Relaxed surfaces of Sr2SiO4 (P21/c)

Miller indices refer to the conventional cell with roughly a = 5.7 Å, b = 7.1 Å, c = 11.0 Å, beta = 117.9°. A slab's termination, or an adsorbate's site, needn't be the most stable one. Unless it was free, the lattice is the bulk crystal's, which may come from another functional.

A (10-1) slab (48 O, 12 Si and 24 Sr atoms), relaxed in r2SCAN with the first 32 atoms held:
84
Lattice="7.0886 0 0 0 9.7481 0 0 0 32.2354" pbc="T T F"
O 5.453 1.88 13.152
O 2.288 3.649 13.208
O 4.801 6.409 13.364
O 1.635 8.178 13.42
O 1.288 0.904 14.341
O 0.029 5.779 14.537
Sr 0.003 3.175 14.571
Sr 2.425 5.85 14.627
Si 5.52 5.901 14.748
Si 1.976 9.186 14.655
Sr 3.547 2.164 14.832
Sr 5.97 9.237 14.776
O 3.574 9.308 14.866
O 4.832 4.435 15.063
O 5.18 6.909 15.984
O 1.257 8.678 16.039
O 5.832 1.69 16.196
O 1.909 3.459 16.252
O 2.257 5.933 17.173
O 3.515 1.06 17.369
Sr 3.542 8.204 17.403
Sr 1.119 1.131 17.459
Si 1.568 4.467 17.487
Si 5.113 1.182 17.58
Sr 4.663 4.518 17.608
O 7.059 4.589 17.698
Sr 7.086 7.193 17.664
O 5.801 9.464 17.895
O 5.453 2.19 18.816
O 2.288 3.959 18.871
O 4.801 6.719 19.028
O 1.635 8.488 19.084
O 0.989 8.209 7.812
O 4.441 6.087 7.861
Sr 5.652 8.152 8.287
O 6.942 5.268 8.616
O 3.439 9.065 8.726
Sr 2.103 6.185 8.766
Si 1.795 9.097 8.893
O 1.342 0.906 9.002
Si 5.352 5.387 9.001
Sr 0.028 2.912 9.324
Sr 3.618 1.765 9.408
O 4.818 3.907 9.43
O 5.232 6.427 10.302
O 1.472 8.339 10.348
O 5.822 1.353 10.562
O 2.058 3.166 10.613
O 2.235 5.666 11.506
O 3.551 0.645 11.678
Sr 3.591 7.845 11.719
Sr 1.115 0.678 11.764
Si 1.618 4.176 11.809
Si 5.142 0.825 11.946
Sr 4.657 4.246 11.93
O 7.086 4.222 11.891
Sr 0.003 6.908 11.963
O 5.849 9.136 12.308
O 1.24 1.232 19.928
Sr 7.086 3.46 20.272
O 0.002 6.146 20.345
Sr 2.432 6.122 20.306
Si 1.946 9.542 20.29
Si 5.471 6.192 20.427
Sr 3.497 2.523 20.516
Sr 5.974 9.69 20.472
O 3.538 9.723 20.558
O 4.854 4.702 20.73
O 5.031 7.202 21.623
O 1.266 9.015 21.674
O 5.616 2.029 21.887
O 1.857 3.941 21.933
O 2.271 6.461 22.805
Sr 3.471 8.602 22.827
Sr 7.061 7.456 22.912
Si 1.737 4.981 23.235
O 5.747 9.462 23.233
Si 5.294 1.271 23.342
O 3.649 1.303 23.509
Sr 4.986 4.183 23.47
O 0.147 5.1 23.62
Sr 1.437 2.216 23.949
O 6.099 2.159 24.423
O 2.647 4.281 24.375
